Relaxed structures: Fm-3m Pd(111) on P-3m1 Ta2C(01-11)

8 cells of Pd(111) on 3 of Ta2C(01-11), with [21-3] along [10-1-1]; the film is strained by +1.9% and −2.5% in the plane and +0.5% along its normal. The learned potential PET-MAD placed the film on the substrate, for up to three pairs of terminations. DFT then relaxed up to 6 Å on each side of the interface, with the rest of the substrate held and the rest of the film rigid, and the same atoms of each slab alone.

The strained slab of Fm-3m Pd(111) alone (Pd48), relaxed in r2SCAN+rVV10:
48
Lattice="4.6539 5.6192 0 -4.6539 5.6192 0 0 0 25.6" pbc="T T F"
Pd 0.979 2.83 7.213
Pd -1.348 4.236 7.213
Pd 3.307 4.233 7.213
Pd -3.675 5.64 7.213
Pd 0.98 5.639 7.213
Pd -1.347 7.045 7.213
Pd 3.306 7.044 7.213
Pd 0.981 8.45 7.213
Pd -0.667 2.83 9.459
Pd -2.994 4.235 9.46
Pd 1.66 4.236 9.459
Pd -0.667 5.64 9.46
Pd 3.987 5.64 9.459
Pd -2.994 7.045 9.459
Pd 1.66 7.045 9.459
Pd -0.667 8.45 9.459
Pd 0.016 1.425 11.689
Pd -2.311 2.83 11.689
Pd 2.343 2.83 11.688
Pd 0.016 4.235 11.689
Pd -2.311 5.64 11.689
Pd 2.343 5.64 11.689
Pd 0.016 7.045 11.689
Pd 0.016 9.855 11.688
Pd 0.723 2.83 13.92
Pd -1.604 4.235 13.92
Pd 3.05 4.235 13.92
Pd -3.931 5.64 13.92
Pd 0.723 5.64 13.92
Pd -1.604 7.045 13.92
Pd 3.05 7.045 13.92
Pd 0.723 8.45 13.92
Pd -0.895 2.834 16.146
Pd -3.222 4.239 16.146
Pd 1.432 4.239 16.146
Pd -0.895 5.644 16.146
Pd 3.759 5.644 16.146
Pd -3.222 7.048 16.146
Pd 1.432 7.048 16.146
Pd -0.895 8.453 16.146
Pd -0.182 1.43 18.407
Pd 2.145 2.835 18.407
Pd -0.182 4.24 18.407
Pd -2.509 5.645 18.407
Pd 2.145 5.645 18.407
Pd -0.182 7.049 18.407
Pd 2.145 8.454 18.407
Pd -0.182 9.859 18.407
